Relaxed surfaces of Bi2Sc2Ni (R3m)

Miller indices refer to the conventional cell with roughly a = 4.3 Å, c = 41.4 Å. A slab's termination, or an adsorbate's site, needn't be the most stable one. Unless it was free, the lattice is the bulk crystal's, which may come from another functional.

A (01-18) slab (32 Bi, 16 Ni and 32 Sc atoms), relaxed in r2SCAN+rVV10 with the first 36 atoms held:
80
Lattice="8.674 0 0 0 17.1572 0 0 0 27.145" pbc="T T F"
Sc 2.168 1.968 12.031
Sc 6.505 1.968 12.031
Bi 0 4.044 11.982
Bi 4.337 4.044 11.982
Sc 2.168 6.158 11.96
Sc 6.505 6.158 11.96
Bi 0 8.391 12.024
Bi 4.337 8.391 12.024
Sc 2.168 10.575 12.052
Sc 6.505 10.575 12.052
Bi 0 12.792 12.104
Bi 4.337 12.792 12.104
Sc 2.168 14.96 12.121
Sc 6.505 14.96 12.121
Bi 0 17.025 12.063
Bi 4.337 17.025 12.063
Ni 0 6.223 13.549
Ni 4.337 6.223 13.549
Ni 0 10.578 13.596
Ni 4.337 10.578 13.596
Bi 2.168 1.851 15.032
Bi 6.505 1.851 15.032
Sc 0 3.966 15.01
Sc 4.337 3.966 15.01
Bi 2.168 6.199 15.073
Bi 6.505 6.199 15.073
Sc 0 8.383 15.102
Sc 4.337 8.383 15.102
Bi 2.168 14.832 15.113
Bi 6.505 14.832 15.113
Sc 0 16.932 15.081
Sc 4.337 16.932 15.081
Bi 2.168 10.599 15.153
Bi 6.505 10.599 15.153
Sc 0 12.767 15.17
Sc 4.337 12.767 15.17
Ni 0 10.554 7.792
Ni 4.337 15.038 7.874
Bi 2.15 6.234 8.813
Bi 6.524 6.234 8.813
Bi 2.182 2.048 8.88
Bi 6.492 2.048 8.88
Bi 2.323 10.575 8.854
Bi 6.351 10.575 8.854
Bi 2.006 14.949 8.891
Bi 6.668 14.949 8.891
Sc 4.337 8.271 8.988
Sc 0 8.393 9.008
Sc 0 4.127 9.115
Sc 4.337 4.157 9.116
Sc 0 12.652 9.069
Sc 4.337 12.886 9.084
Sc 0 0.041 9.203
Sc 4.337 17.104 9.206
Ni 2.182 8.403 10.505
Ni 6.492 8.403 10.505
Ni 2.171 12.772 10.559
Ni 6.503 12.772 10.559
Ni 2.164 4.033 16.599
Ni 6.509 4.033 16.599
Ni 2.158 8.394 16.644
Ni 6.516 8.394 16.644
Sc 2.235 1.698 17.946
Sc 6.439 1.698 17.946
Sc 2.058 14.728 17.985
Sc 6.616 14.728 17.985
Sc 2.136 6.207 18.076
Sc 6.538 6.207 18.076
Sc 2.264 10.644 18.068
Sc 6.41 10.644 18.068
Bi 0 16.852 18.194
Bi 0 3.822 18.271
Bi 4.337 4.113 18.25
Bi 4.337 8.401 18.306
Bi 0 8.546 18.341
Bi 0 12.614 18.259
Bi 4.337 12.746 18.251
Bi 4.337 16.638 18.274
Ni 4.337 1.799 19.278
Ni 0 6.165 19.302

A (01-18) slab (16 Bi, 8 Ni and 16 Sc atoms), relaxed in r2SCAN+rVV10 with the first 20 atoms held:
40
Lattice="4.337 0 0 0 17.1572 0 0 0 25.6843" pbc="T T F"
Sc 2.168 1.773 10.5
Bi 0 16.816 10.521
Bi 0 4.006 10.563
Sc 2.168 6.19 10.592
Bi 0 8.407 10.643
Bi 0 12.639 10.602
Sc 2.168 14.739 10.57
Sc 2.168 10.575 10.66
Ni 0 1.838 12.088
Ni 0 6.193 12.135
Sc 0 16.738 13.549
Bi 2.168 1.814 13.613
Sc 0 3.998 13.641
Sc 0 12.547 13.62
Bi 2.168 14.623 13.571
Bi 2.168 6.214 13.693
Sc 0 8.382 13.71
Bi 2.168 10.447 13.652
Ni 2.168 16.803 15.138
Ni 2.168 4 15.185
Bi 2.168 1.876 7.352
Bi 2.168 6.214 7.41
Bi 2.168 14.769 7.441
Sc 0 4.037 7.534
Bi 2.168 10.534 7.464
Sc 0 8.378 7.609
Sc 0 12.655 7.743
Sc 0 16.899 7.654
Ni 2.168 4.024 9.042
Ni 2.168 8.375 9.107
Sc 2.168 10.257 16.522
Sc 2.168 14.414 16.502
Sc 2.168 1.839 16.629
Sc 2.168 6.273 16.606
Bi 0 8.262 16.8
Bi 0 12.235 16.776
Bi 0 16.743 16.776
Bi 0 4.162 16.867
Ni 0 1.852 17.912
Ni 0 14.488 17.863

A (0001) slab (8 Bi, 4 Ni and 8 Sc atoms), relaxed in r2SCAN+rVV10 with the first 10 atoms held:
20
Lattice="4.337 0 0 0 7.5119 0 0 0 28.8303" pbc="T T F"
Ni 2.168 1.252 11.791
Ni 0 5.008 11.791
Bi 0 0 12.661
Bi 2.168 3.756 12.661
Sc 2.168 1.252 14.451
Sc 0 5.008 14.451
Ni 0 0 15.354
Ni 2.168 3.756 15.354
Bi 0 2.504 16.281
Bi 2.168 6.26 16.281
Sc 0 7.401 8.185
Bi 2.168 1.483 9.049
Bi 0 4.836 9.083
Sc 2.168 6.258 10.772
Sc 0 2.508 10.851
Sc 0 7.492 18.013
Sc 2.168 3.792 18.089
Bi 2.168 1.015 19.812
Bi 0 5.182 19.753
Sc 0 2.613 20.585

A (01-15) slab (12 Bi, 6 Ni and 12 Sc atoms), relaxed in r2SCAN+rVV10 with the first 13 atoms held:
30
Lattice="4.337 0 0 2.1685 15.2722 0 0 0 25.898" pbc="T T F"
Sc 4.337 6.918 10.876
Bi 2.168 4.851 11.32
Ni 2.168 11.575 11.596
Sc 4.337 2.826 11.782
Bi 2.168 0.775 12.233
Ni 2.168 7.299 12.42
Sc 2.168 14.035 12.702
Bi 4.337 11.908 13.118
Sc 2.168 9.725 13.51
Bi 4.337 7.58 13.918
Sc 2.168 5.379 14.302
Bi 4.337 3.311 14.745
Ni 4.337 10.036 15.022
Sc 2.168 8.37 7.704
Bi 4.337 6.336 7.786
Sc 2.168 4.313 8.507
Bi 4.337 2.216 8.703
Ni 4.337 8.834 9.014
Sc 2.168 0.222 9.426
Bi 2.168 13.403 9.583
Sc 4.337 11.303 9.968
Bi 2.168 9.157 10.536
Sc 2.168 1.275 15.06
Bi 2.168 14.593 15.739
Ni 4.337 5.765 15.833
Sc 4.337 12.549 15.959
Bi 2.168 10.468 16.642
Sc 4.337 8.136 16.874
Bi 2.168 5.919 17.378
Ni 2.168 8.36 18.135

A (0 1 -1 11) slab (32 Bi, 16 Ni and 32 Sc atoms), relaxed in r2SCAN+rVV10 with the first 30 atoms held:
80
Lattice="8.674 0 0 2.1685 19.5886 0 0 0 25.6347" pbc="T T F"
Ni 2.168 16.226 10.896
Ni 6.505 16.226 10.896
Bi 4.337 7.383 10.956
Bi 8.674 7.383 10.956
Sc 2.168 9.475 11.263
Sc 6.505 9.475 11.263
Bi 4.337 11.671 11.674
Bi 8.674 11.671 11.674
Sc 2.168 13.824 12.042
Sc 6.505 13.824 12.042
Bi 4.337 16.005 12.438
Bi 8.674 16.005 12.438
Ni 4.337 9.292 12.843
Ni 8.674 9.292 12.843
Sc 2.168 18.144 12.792
Sc 6.505 18.144 12.792
Bi 2.168 0.604 13.056
Bi 6.505 0.604 13.056
Sc 4.337 2.684 13.352
Sc 8.674 2.684 13.352
Bi 2.168 4.742 13.627
Bi 6.505 4.742 13.627
Ni 4.337 13.586 13.567
Ni 8.674 13.586 13.567
Sc 4.337 6.834 13.934
Sc 8.674 6.834 13.934
Bi 2.168 9.03 14.345
Bi 6.505 9.03 14.345
Sc 4.337 11.183 14.713
Sc 8.674 11.183 14.713
Bi 2.276 6.055 7.568
Bi 6.398 6.053 7.571
Sc 8.675 4.536 7.759
Ni 4.34 14.516 7.805
Sc 4.338 8.066 8.162
Sc 8.672 8.063 8.162
Bi 2.172 10.129 8.162
Bi 6.501 10.132 8.156
Ni 4.32 18.864 8.471
Ni 8.69 18.853 8.475
Sc 8.673 12.105 8.67
Sc 4.338 12.179 8.699
Bi 2.044 14.336 8.877
Bi 6.633 14.341 8.883
Sc 4.327 16.385 9.423
Sc 8.686 16.469 9.414
Bi 6.497 18.597 9.64
Bi 2.175 18.654 9.697
Sc 2.251 1.129 10.223
Sc 6.419 1.129 10.234
Ni 2.157 11.948 10.186
Ni 6.517 11.95 10.185
Bi 8.672 3.145 10.291
Bi 4.337 3.207 10.272
Sc 2.204 5.294 10.589
Sc 6.469 5.293 10.591
Bi 2.166 13.373 15.239
Bi 6.507 13.419 15.157
Sc 4.222 15.614 15.315
Sc 8.786 15.614 15.316
Ni 2.159 6.668 15.514
Ni 6.512 6.661 15.513
Bi 6.504 17.49 15.825
Bi 2.167 17.649 15.836
Sc 2.275 0.071 15.88
Sc 6.396 0.068 15.88
Ni 2.179 10.869 16.188
Ni 6.501 10.885 16.201
Bi 8.672 1.922 16.426
Bi 4.336 2.113 16.435
Sc 2.145 4.187 16.495
Sc 6.526 4.183 16.494
Bi 4.335 6.313 17.117
Bi 8.672 6.5 17.166
Sc 6.42 8.539 17.339
Sc 2.25 8.583 17.322
Ni 8.676 4.047 17.779
Bi 4.287 10.738 17.872
Bi 8.732 10.667 17.855
Sc 6.547 12.463 17.944
